Relaxed crystal structures

LaMg9Pd3 (C2/m), relaxed in r2SCAN:
{"group": "C2/m", "cell": {"a": 5.588, "b": 14.041, "c": 7.252, "beta": 111.19}, "sites": [["La", "2a", 0, 0, 0], ["Mg", "2c", 0, 0, 0.5], ["Mg", "8j", 0.0932, 0.3868, 0.2141], ["Mg", "8j", 0.1628, 0.1786, 0.3285], ["Pd", "2d", 0, 0.5, 0.5], ["Pd", "4e", 0.25, 0.25, 0]]}

La6Mg6Pd6H (P-6), no spin, relaxed in r2SCAN:
{"group": "P-6", "cell": {"a": 7.788, "c": 8.315}, "sites": [["La", "3j", 0.4164, 0.0063, 0], ["La", "3k", 0.0067, 0.4231, 0.5], ["Mg", "6l", 0.0011, 0.7678, 0.2514], ["Pd", "1a", 0, 0, 0], ["Pd", "1b", 0, 0, 0.5], ["Pd", "2h", "1/3", "2/3", 0.2429], ["Pd", "2i", "2/3", "1/3", 0.2532], ["H", "1c", "1/3", "2/3", 0]]}

Mg5Pd2 (P63/mmc), relaxed in r2SCAN:
{"group": "P6_3/mmc", "cell": {"a": 8.646, "c": 8.126}, "sites": [["Mg", "2a", 0, 0, 0], ["Mg", "6h", 0.5402, 0.0804, 0.25], ["Mg", "12k", 0.1931, 0.3862, 0.0627], ["Pd", "2c", "1/3", "2/3", 0.25], ["Pd", "6h", 0.8772, 0.7544, 0.25]]}

Mg3Pd (P63cm), relaxed in r2SCAN:
{"group": "P6_3cm", "cell": {"a": 7.952, "c": 8.369}, "sites": [["Mg", "2a", 0, 0, 0], ["Mg", "4b", "1/3", "2/3", 0.1229], ["Mg", "6c", 0.2792, 0, 0.2436], ["Mg", "6c", 0.3773, 0, 0.9008], ["Pd", "6c", 0.3278, 0, 0.5725]]}
